Relaxed point defects in Ga2O3 (C2/m)

Each is one defect in a periodic cell, named by the atoms that it adds and removes. Nearby atoms may have rearranged, and its site needn't be the most stable one. Unless it was free, the lattice is the bulk crystal's, which may come from another functional.

One interstitial H atom (Ga32HO48, charge +1), relaxed in r2SCAN:
81
Lattice="7.5141 1.5195 -5.6403 -6.1277 7.5977 -0.0002 4.7414 7.5977 5.6407" pbc="T T T"
O 3.428 6.063 -5.296
Ga 5.329 3.036 -4.596
Ga 5.313 6.059 -4.613
O 7.239 3.035 -4.296
O 1.1 7.596 -4.251
Ga 8.225 4.557 -3.976
Ga 2.101 6.08 -3.98
Ga 2.103 9.114 -3.974
O 4.944 7.594 -3.456
O 4.953 1.513 -3.449
O 4.945 4.549 -3.444
O 2.581 3.032 -2.2
O 2.581 6.079 -2.205
O 8.661 7.6 -2.206
O 2.574 9.114 -2.198
O 2.579 12.149 -2.205
Ga 5.424 4.537 -1.669
Ga -0.699 6.069 -1.674
Ga 5.357 7.525 -1.7
Ga -0.705 9.107 -1.676
Ga 5.35 10.693 -1.702
O 0.307 4.558 -1.378
O 6.417 6.066 -1.384
O 0.298 10.622 -1.392
O 6.414 12.146 -1.381
O 0.284 7.59 -1.343
O 6.338 9.11 -1.199
Ga 8.428 9.109 -1.057
Ga 2.213 1.519 -1.031
Ga 2.21 4.564 -1.041
Ga 8.333 6.07 -1.049
Ga 2.192 7.591 -1.048
Ga 2.192 10.634 -1.044
O 4.095 4.562 -0.356
O -2.032 6.07 -0.36
O -2.029 9.111 -0.356
O 10.263 9.115 -0.359
O 4.097 13.677 -0.358
O 4.086 7.601 -0.348
O 4.085 10.629 -0.348
H 6.143 9.111 -0.115
O -4.089 7.592 0.344
O 8.176 7.605 0.338
O 8.174 10.617 0.338
O 2.037 12.153 0.348
O 2.043 3.038 0.35
O 2.036 6.082 0.357
O 2.018 9.109 0.357
Ga 3.928 6.075 1.048
Ga -2.205 7.588 1.013
Ga -2.2 10.643 1.031
Ga 3.929 12.159 1.042
Ga 3.943 15.189 1.04
Ga 3.87 9.115 1.063
O 5.902 9.119 1.195
O -0.299 4.548 1.369
O 5.843 6.081 1.37
O -0.301 10.637 1.365
O 5.843 12.154 1.374
O -0.326 7.587 1.452
Ga 0.694 6.068 1.65
Ga 6.879 7.564 1.678
Ga 0.678 9.113 1.653
Ga 6.88 10.672 1.682
Ga 0.705 12.15 1.658
O 3.566 4.558 2.203
O 3.6 7.601 2.207
O -2.572 9.104 2.183
O 3.591 10.632 2.2
O 3.559 13.676 2.197
O 1.147 9.099 3.431
O 1.179 12.143 3.431
O 1.186 15.2 3.437
Ga 4.085 7.596 3.982
Ga 4.05 10.639 3.982
Ga -2.082 12.161 3.973
O 5.073 9.125 4.193
O -1.073 13.666 4.27
Ga 0.816 10.627 4.587
Ga 0.827 13.663 4.59
O 2.709 10.618 5.275

One interstitial H atom (Ga32HO48, charge -1), loosely relaxed in r2SCAN:
81
Lattice="7.5141 1.5195 -5.6403 -6.1277 7.5977 -0.0002 4.7414 7.5977 5.6407" pbc="T T T"
O 3.423 6.085 -5.284
Ga 5.21 3.038 -4.586
Ga 5.337 6.052 -4.593
O 7.031 3.032 -4.328
O 1.131 7.704 -4.243
Ga 8.285 4.385 -3.951
Ga 2.096 6.158 -3.971
Ga 2.16 9.281 -3.943
H 3.08 10.636 -3.687
O 4.865 1.501 -3.433
O 4.869 4.574 -3.426
O 4.973 7.582 -3.44
O 2.578 3.037 -2.232
O 2.555 6.091 -2.192
O 8.685 7.583 -2.21
O 2.532 9.067 -2.112
O 2.523 12.21 -2.12
Ga 5.438 4.563 -1.681
Ga -0.692 6.071 -1.664
Ga 5.39 7.595 -1.655
Ga -0.696 9.116 -1.693
Ga 5.448 10.631 -1.641
O 0.307 4.558 -1.377
O 6.401 6.091 -1.357
O 0.279 7.596 -1.367
O 0.298 10.636 -1.406
O 6.411 9.094 -1.341
O 6.411 12.172 -1.348
Ga 2.228 1.517 -1.055
Ga 2.225 4.558 -1.059
Ga 8.321 9.1 -1.071
Ga 8.312 6.098 -1.011
Ga 2.178 7.587 -0.999
Ga 2.209 10.639 -1.029
O 4.12 4.575 -0.36
O -2.01 6.041 -0.355
O -2.019 9.113 -0.372
O 10.179 9.101 -0.383
O 4.085 7.597 -0.321
O 4.104 10.648 -0.34
O 4.102 13.702 -0.332
O 2.075 3.09 0.281
O -4.053 7.539 0.289
O 8.125 10.638 0.339
O 2.042 6.067 0.364
O 8.162 7.594 0.354
O 2.024 9.127 0.407
O 2.051 12.163 0.395
Ga -2.183 7.572 1.021
Ga -2.192 10.641 1.021
Ga 3.96 15.221 1.047
Ga 3.927 6.082 1.054
Ga 3.903 9.122 1.076
Ga 3.932 12.175 1.062
O -0.269 7.523 1.341
O -0.278 10.658 1.328
O -0.263 4.44 1.389
O 5.833 6.094 1.384
O 5.818 9.134 1.381
O 5.839 12.212 1.387
Ga 0.696 5.984 1.661
Ga 6.832 7.62 1.658
Ga 0.636 9.093 1.661
Ga 6.799 10.668 1.659
Ga 0.699 12.169 1.664
O 3.571 4.552 2.199
O 3.572 7.598 2.229
O -2.311 9.104 2.193
O 3.592 10.652 2.227
O 3.583 13.701 2.207
O 1.119 9.119 3.431
O 1.166 12.164 3.433
O 1.183 15.189 3.42
Ga 4.045 7.599 4.006
Ga 4.047 10.636 4.011
Ga -2.113 12.158 3.976
O 5.051 9.116 4.272
O -1.1 13.667 4.262
Ga 0.803 10.653 4.587
Ga 0.816 13.673 4.598
O 2.667 10.648 5.262

One interstitial H atom (Ga32HO48, charge +1), loosely relaxed in HSE06:
81
Lattice="7.5141 1.5195 -5.6403 -6.1277 7.5977 -0.0002 4.7414 7.5977 5.6407" pbc="T T T"
O 3.429 6.061 -5.285
Ga 5.336 3.037 -4.594
Ga 5.32 6.063 -4.613
O 7.243 3.035 -4.289
O 1.109 7.595 -4.256
Ga 8.222 4.555 -3.977
Ga 2.099 6.078 -3.978
Ga 2.099 9.115 -3.974
O 4.972 1.512 -3.452
O 4.959 7.598 -3.455
O 4.961 4.551 -3.445
O 2.564 3.033 -2.203
O 2.565 6.079 -2.204
O 8.646 7.601 -2.207
O 2.556 9.114 -2.199
O 2.56 12.151 -2.205
Ga 5.424 4.543 -1.671
Ga -0.694 6.072 -1.673
Ga 5.353 7.525 -1.7
Ga -0.701 9.107 -1.679
Ga 5.35 10.694 -1.7
O 0.301 4.559 -1.38
O 6.412 6.071 -1.383
O 0.282 7.592 -1.354
O 0.287 10.627 -1.389
O 6.409 12.146 -1.381
O 6.328 9.11 -1.196
Ga 8.432 9.111 -1.059
Ga 2.214 1.522 -1.029
Ga 2.206 4.563 -1.042
Ga 8.331 6.07 -1.048
Ga 2.187 7.593 -1.049
Ga 2.184 10.634 -1.048
O 4.096 4.562 -0.362
O -2.029 6.068 -0.371
O 4.084 7.601 -0.353
O -2.024 9.113 -0.364
O 10.265 9.112 -0.365
O 4.081 10.628 -0.356
O 4.1 13.674 -0.365
H 6.139 9.115 -0.115
O -4.093 7.592 0.348
O 8.175 7.608 0.345
O 8.176 10.615 0.345
O 2.039 3.041 0.357
O 2.037 6.083 0.365
O 2.015 9.111 0.365
O 2.035 12.152 0.355
Ga 3.933 6.075 1.048
Ga -2.203 7.588 1.006
Ga -2.201 10.643 1.03
Ga 3.933 12.156 1.044
Ga 3.95 15.183 1.044
Ga 3.867 9.116 1.061
O 5.907 9.114 1.197
O -0.291 4.548 1.372
O 5.851 6.08 1.371
O -0.32 7.586 1.434
O -0.299 10.636 1.367
O 5.85 12.152 1.374
Ga 0.692 6.069 1.649
Ga 6.879 7.561 1.681
Ga 0.671 9.11 1.653
Ga 6.878 10.669 1.681
Ga 0.701 12.147 1.658
O 3.583 4.56 2.203
O 3.613 7.603 2.207
O -2.552 9.102 2.184
O 3.606 10.628 2.202
O 3.576 13.671 2.199
O 1.129 9.099 3.43
O 1.166 12.14 3.429
O 1.168 15.199 3.441
Ga 4.089 7.597 3.979
Ga 4.055 10.639 3.982
Ga -2.078 12.163 3.974
O 5.067 9.125 4.208
O -1.076 13.668 4.268
Ga 0.813 10.629 4.59
Ga 0.826 13.658 4.593
O 2.712 10.621 5.27

One interstitial H atom (Ga32HO48, charge -1), relaxed in HSE06:
81
Lattice="7.5141 1.5195 -5.6403 -6.1277 7.5977 -0.0002 4.7414 7.5977 5.6407" pbc="T T T"
O 3.419 6.085 -5.277
Ga 5.211 3.04 -4.58
Ga 5.341 6.054 -4.595
O 7.024 3.034 -4.33
O 1.136 7.694 -4.244
Ga 2.09 6.149 -3.971
Ga 8.272 4.389 -3.95
Ga 2.146 9.279 -3.946
H 3.106 10.637 -3.678
O 4.884 1.496 -3.433
O 4.886 4.581 -3.424
O 4.986 7.587 -3.439
O 2.559 3.036 -2.231
O 2.536 6.082 -2.193
O 8.664 7.587 -2.211
O 2.509 9.066 -2.115
O 2.499 12.209 -2.117
Ga 5.438 4.564 -1.68
Ga -0.692 6.072 -1.666
Ga 5.398 7.596 -1.656
Ga -0.693 9.115 -1.692
Ga 5.452 10.635 -1.646
O 0.297 4.558 -1.378
O 6.394 6.091 -1.357
O 0.274 7.594 -1.366
O 0.29 10.636 -1.398
O 6.408 12.172 -1.354
O 6.408 9.099 -1.348
Ga 2.225 1.517 -1.058
Ga 2.217 4.551 -1.055
Ga 8.319 9.102 -1.07
Ga 8.308 6.099 -1.014
Ga 2.177 7.582 -1.005
Ga 2.206 10.638 -1.031
O 4.119 4.576 -0.365
O -2.009 6.043 -0.36
O -2.017 9.113 -0.38
O 10.178 9.098 -0.387
O 4.106 10.644 -0.353
O 4.089 7.596 -0.331
O 4.105 13.698 -0.34
O 2.073 3.089 0.291
O -4.052 7.541 0.297
O 8.128 10.641 0.35
O 2.043 6.073 0.372
O 8.157 7.592 0.356
O 2.032 9.127 0.413
O 2.05 12.16 0.404
Ga -2.176 7.573 1.021
Ga -2.185 10.642 1.017
Ga 3.966 15.218 1.045
Ga 3.934 6.082 1.053
Ga 3.913 9.12 1.072
Ga 3.935 12.172 1.058
O -0.262 7.534 1.347
O -0.271 10.65 1.338
O -0.259 4.451 1.388
O 5.839 6.088 1.383
O 5.829 9.13 1.378
O 5.844 12.204 1.382
Ga 0.693 5.991 1.659
Ga 6.829 7.613 1.657
Ga 0.651 9.094 1.663
Ga 6.798 10.665 1.66
Ga 0.698 12.165 1.668
O 3.588 4.551 2.201
O 3.59 7.598 2.227
O -2.317 9.107 2.19
O 3.61 10.648 2.225
O 3.601 13.696 2.204
O 1.11 9.12 3.435
O 1.146 12.167 3.437
O 1.165 15.19 3.419
Ga 4.043 7.601 4.005
Ga 4.047 10.637 4.01
Ga -2.103 12.162 3.979
O 5.043 9.117 4.274
O -1.107 13.673 4.262
Ga 0.8 10.655 4.591
Ga 0.81 13.679 4.604
O 2.666 10.653 5.253

One interstitial H atom (Ga32HO48, atomic moments summing to 0.7 μB), loosely relaxed in HSE06:
81
Lattice="7.5141 1.5195 -5.6403 -6.1277 7.5977 -0.0002 4.7414 7.5977 5.6407" pbc="T T T"
O 3.43 6.063 -5.289
Ga 5.337 3.037 -4.591
Ga 5.319 6.062 -4.61
O 7.242 3.035 -4.283
O 1.11 7.593 -4.26
Ga 8.222 4.557 -3.979
Ga 2.101 6.077 -3.98
Ga 2.1 9.114 -3.975
O 4.976 1.512 -3.45
O 4.96 7.596 -3.454
O 4.963 4.55 -3.443
O 2.563 3.031 -2.202
O 2.563 6.078 -2.205
O 8.651 7.603 -2.205
O 2.552 9.114 -2.199
O 2.557 12.153 -2.206
Ga 5.423 4.541 -1.668
Ga -0.697 6.071 -1.671
Ga 5.352 7.525 -1.698
Ga -0.704 9.107 -1.675
Ga 5.35 10.696 -1.698
O 0.301 4.559 -1.379
O 6.411 6.07 -1.383
O 0.283 7.591 -1.36
O 0.286 10.626 -1.386
O 6.412 12.149 -1.382
O 6.332 9.111 -1.197
Ga 2.185 7.592 -1.051
Ga 8.439 9.111 -1.058
Ga 2.183 10.636 -1.05
Ga 2.211 1.519 -1.032
Ga 2.205 4.562 -1.045
Ga 8.33 6.071 -1.05
O 4.093 4.56 -0.36
O -2.032 6.07 -0.366
O 4.08 7.6 -0.353
O -2.029 9.111 -0.362
O 10.267 9.113 -0.364
O 4.078 10.63 -0.354
O 4.099 13.675 -0.362
H 6.141 9.113 -0.11
O -4.091 7.592 0.348
O 8.182 7.604 0.344
O 8.181 10.619 0.344
O 2.041 3.037 0.354
O 2.035 6.082 0.36
O 2.012 9.111 0.361
O 2.035 12.153 0.353
Ga 3.931 6.075 1.048
Ga -2.203 7.589 1.012
Ga -2.201 10.644 1.034
Ga 3.932 12.157 1.045
Ga 3.953 15.184 1.045
Ga 3.861 9.115 1.061
O 5.906 9.115 1.198
O -0.292 4.55 1.373
O 5.848 6.078 1.371
O -0.317 7.585 1.421
O -0.3 10.634 1.367
O 5.85 12.151 1.373
Ga 0.696 6.069 1.651
Ga 6.882 7.559 1.677
Ga 0.672 9.11 1.653
Ga 6.881 10.669 1.679
Ga 0.7 12.146 1.657
O 3.581 4.561 2.203
O 3.61 7.604 2.205
O -2.551 9.104 2.186
O 3.606 10.627 2.201
O 3.579 13.671 2.2
O 1.132 9.097 3.431
O 1.168 12.141 3.429
O 1.169 15.198 3.437
Ga 4.088 7.597 3.977
Ga 4.053 10.639 3.982
Ga -2.08 12.163 3.975
O 5.063 9.125 4.219
O -1.075 13.669 4.265
Ga 0.816 10.629 4.588
Ga 0.826 13.66 4.589
O 2.714 10.622 5.273
